Relaxed structures: Fm-3m KI(110) on Fm-3m PbS(100)

3 cells of KI(110) on 6 of PbS(100), with [1-1-2] along [011]; the film is strained by +3.8% and −2.1% in the plane and −1.0% along its normal. The learned potential PET-MAD placed the film on the substrate, for up to three pairs of terminations. DFT then relaxed up to 6 Å on each side of the interface, with the rest of the substrate held and the rest of the film rigid, and the same atoms of each slab alone.

The interface (24 I, 24 K, 48 Pb and 48 S atoms), relaxed in r2SCAN+rVV10:
144
Lattice="8.4066 0 0 0 12.6099 0 0 0 56" pbc="T T F"
S 0.006 0.008 7.502
S 4.209 0.008 7.502
Pb 2.106 2.104 7.456
Pb 6.309 2.104 7.456
S 0.006 4.211 7.502
S 4.209 4.211 7.502
Pb 2.106 6.307 7.456
Pb 6.309 6.307 7.456
S 0.006 8.414 7.502
S 4.209 8.414 7.502
Pb 2.106 10.511 7.456
Pb 6.309 10.511 7.456
S 2.107 2.099 10.233
S 6.31 2.099 10.233
S 2.107 6.302 10.233
S 6.31 6.302 10.233
S 2.107 10.505 10.233
S 6.31 10.505 10.233
Pb 0.003 4.201 10.277
Pb 4.206 4.201 10.277
Pb 0.003 8.404 10.277
Pb 4.206 8.404 10.277
Pb 0.003 12.607 10.277
Pb 4.206 12.607 10.277
S 0 0 13.386
S 4.203 0 13.386
Pb 2.102 2.102 13.386
Pb 6.305 2.102 13.386
S 0 4.203 13.386
S 4.203 4.203 13.386
Pb 2.102 6.305 13.386
Pb 6.305 6.305 13.386
S 0 8.407 13.386
S 4.203 8.407 13.386
Pb 2.102 10.508 13.386
Pb 6.305 10.508 13.386
Pb 0 0 16.358
Pb 4.203 0 16.358
S 2.102 2.102 16.358
S 6.305 2.102 16.358
Pb 0 4.203 16.358
Pb 4.203 4.203 16.358
S 2.102 6.305 16.358
S 6.305 6.305 16.358
Pb 0 8.407 16.358
Pb 4.203 8.407 16.358
S 2.102 10.508 16.358
S 6.305 10.508 16.358
S 0 0 19.331
S 4.203 0 19.331
Pb 2.102 2.102 19.331
Pb 6.305 2.102 19.331
S 0 4.203 19.331
S 4.203 4.203 19.331
Pb 2.102 6.305 19.331
Pb 6.305 6.305 19.331
S 0 8.407 19.331
S 4.203 8.407 19.331
Pb 2.102 10.508 19.331
Pb 6.305 10.508 19.331
Pb 0 0 22.303
Pb 4.203 0 22.303
S 2.102 2.102 22.303
S 6.305 2.102 22.303
Pb 0 4.203 22.303
Pb 4.203 4.203 22.303
S 2.102 6.305 22.303
S 6.305 6.305 22.303
Pb 0 8.407 22.303
Pb 4.203 8.407 22.303
S 2.102 10.508 22.303
S 6.305 10.508 22.303
Pb 2.098 6.307 25.348
Pb 2.083 2.08 25.425
Pb 6.327 2.113 25.376
S 0 4.197 25.364
Pb 6.3 6.311 25.398
S 4.199 8.416 25.374
Pb 2.114 10.524 25.424
Pb 6.272 10.489 25.393
S 8.403 0.015 25.48
S 4.209 4.214 25.451
S 8.401 8.392 25.451
S 4.203 12.581 25.468
S 2.1 6.302 28.124
S 6.282 2.132 28.151
Pb 4.174 4.244 28.169
Pb 0.008 8.343 28.166
S 2.074 10.522 28.247
S 6.334 10.474 28.165
Pb 8.287 0.077 28.27
S 2.14 2.084 28.251
Pb 0.049 4.171 28.291
S 6.301 6.308 28.261
Pb 4.125 8.432 28.294
Pb 4.308 12.515 28.267
K 0.726 10.503 31.35
K 3.392 2.089 31.366
K 6.266 6.297 31.464
I 6.262 12.6 31.515
I 0.618 4.219 31.588
I 3.508 8.373 31.584
I 4.833 4.173 33.788
I 7.697 8.422 33.783
I 2.057 12.598 33.781
K 7.639 2.07 33.875
K 2.061 6.295 33.901
K 4.888 10.517 33.878
K 3.455 2.094 36.292
I 0.653 4.196 36.292
K 6.257 6.297 36.292
I 3.455 8.399 36.292
K 0.653 10.501 36.292
I 6.257 12.602 36.292
K 7.658 2.094 38.747
I 4.856 4.196 38.747
K 2.054 6.297 38.747
I 7.658 8.399 38.747
K 4.856 10.501 38.747
I 2.054 12.602 38.747
K 3.455 2.094 41.202
I 0.653 4.196 41.202
K 6.257 6.297 41.202
I 3.455 8.399 41.202
K 0.653 10.501 41.202
I 6.257 12.602 41.202
K 7.658 2.094 43.657
I 4.856 4.196 43.657
K 2.054 6.297 43.657
I 7.658 8.399 43.657
K 4.856 10.501 43.657
I 2.054 12.602 43.657
I 0.663 4.193 46.108
I 3.465 8.396 46.108
I 6.267 12.599 46.108
K 3.467 2.09 46.155
K 6.269 6.293 46.155
K 0.664 10.496 46.155
K 7.671 2.093 48.427
K 2.067 6.297 48.427
K 4.869 10.5 48.427
I 4.865 4.191 48.544
I 7.667 8.395 48.544
I 2.063 12.598 48.544

The strained slab of Fm-3m KI(110) alone (24 I and 24 K atoms), relaxed in r2SCAN+rVV10:
48
Lattice="8.4066 0 0 0 12.6099 0 0 0 30.24" pbc="T T F"
I 0.663 4.188 6.551
I 3.466 8.392 6.551
I 6.268 12.595 6.551
K 3.47 2.09 6.669
K 6.273 6.293 6.669
K 0.668 10.496 6.669
K 7.666 2.09 8.938
K 2.061 6.294 8.938
K 4.864 10.497 8.938
I 4.863 4.194 8.987
I 7.666 8.397 8.987
I 2.061 12.6 8.987
K 3.455 2.094 11.437
I 0.653 4.196 11.437
K 6.257 6.297 11.437
I 3.455 8.399 11.437
K 0.653 10.501 11.437
I 6.257 12.602 11.437
K 7.658 2.094 13.892
I 4.856 4.196 13.892
K 2.054 6.297 13.892
I 7.658 8.399 13.892
K 4.856 10.501 13.892
I 2.054 12.602 13.892
K 3.455 2.094 16.347
I 0.653 4.196 16.347
K 6.257 6.297 16.347
I 3.455 8.399 16.347
K 0.653 10.501 16.347
I 6.257 12.602 16.347
K 7.658 2.094 18.802
I 4.856 4.196 18.802
K 2.054 6.297 18.802
I 7.658 8.399 18.802
K 4.856 10.501 18.802
I 2.054 12.602 18.802
K 3.467 2.09 21.3
I 0.663 4.193 21.253
K 6.269 6.293 21.3
I 3.465 8.396 21.253
K 0.664 10.496 21.3
I 6.267 12.599 21.253
K 7.671 2.093 23.572
K 2.067 6.297 23.572
K 4.869 10.5 23.572
I 4.865 4.191 23.689
I 7.667 8.395 23.689
I 2.063 12.598 23.689
